Relaxed surfaces of AgBiS (Pnma)

Miller indices refer to the conventional cell with roughly a = 12.5 Å, b = 4.3 Å, c = 6.2 Å. A slab's termination, or an adsorbate's site, needn't be the most stable one. Unless it was free, the lattice is the bulk crystal's, which may come from another functional.

A (101) slab (8 Ag, 8 Bi and 8 S atoms), relaxed in r2SCAN+rVV10 with the first 12 atoms held:
24
Lattice="4.3692 0 0 0 13.7025 0 0 0 27.7766" pbc="T T F"
S 1.092 2.929 11.947
Bi 3.277 7.794 11.87
Bi 1.092 0.366 12.164
Ag 3.277 3.836 12.727
Ag 3.277 10.709 12.769
S 3.277 6.11 13.815
S 1.092 10.806 13.962
Ag 1.092 6.207 15.007
Ag 1.092 13.08 15.05
Bi 3.277 2.849 15.613
S 3.277 0.285 15.83
Bi 1.092 9.122 15.907
Ag 3.277 7.71 7.874
S 1.092 8.017 8.529
Ag 1.092 10.247 9.738
Bi 3.277 0.074 10.083
S 3.277 11.199 10.282
Bi 1.092 6.193 10.455
Bi 3.277 10.724 17.322
S 1.092 5.717 17.495
Bi 1.092 3.141 17.693
Ag 3.277 6.67 18.038
S 3.277 8.9 19.248
Ag 1.092 9.207 19.902

A (102) slab (16 Ag, 16 Bi and 16 S atoms), relaxed in r2SCAN+rVV10 with the first 30 atoms held:
48
Lattice="4.3692 0 0 0 25.2019 0 0 0 30.9787" pbc="T T F"
S 1.092 5.34 11.427
Bi 3.277 16.229 11.735
Bi 1.092 3.27 12.954
Ag 1.092 7.32 12.988
S 3.277 14.159 13.263
Ag 3.277 18.875 13.254
Bi 1.092 22.285 13.401
S 1.092 24.834 13.753
S 3.277 8.033 13.948
Bi 3.277 10.582 14.3
Ag 1.092 13.992 14.447
S 1.092 18.708 14.438
Ag 3.277 0.345 14.713
Bi 3.277 4.395 14.747
Bi 1.092 16.637 15.966
Ag 1.092 20.687 15.999
S 3.277 2.325 16.274
Ag 3.277 7.041 16.265
Bi 1.092 10.451 16.413
S 1.092 12.999 16.765
S 3.277 21.4 16.96
Bi 3.277 23.949 17.312
Ag 1.092 2.157 17.459
S 1.092 6.873 17.45
Ag 3.277 13.713 17.725
Bi 3.277 17.762 17.759
Bi 1.092 4.803 18.977
Ag 1.092 8.853 19.011
S 3.277 15.692 19.286
Bi 1.092 23.818 19.425
Ag 3.277 17.067 7.78
S 1.092 17.236 8.478
Bi 1.092 15.077 9.98
Ag 1.092 19.131 10.183
Ag 3.277 5.214 10.72
S 3.277 19.907 10.933
Bi 3.277 22.465 11.305
S 1.092 1.173 19.779
Bi 3.277 11.804 20.11
S 3.277 9.249 20.161
Ag 1.092 15.311 20.271
Ag 3.277 1.929 20.538
Bi 3.277 5.996 20.769
S 3.277 3.793 22.247
Bi 1.092 11.761 22.209
S 1.092 14.354 22.62
Ag 1.092 3.979 22.938
Ag 3.277 14.518 23.316
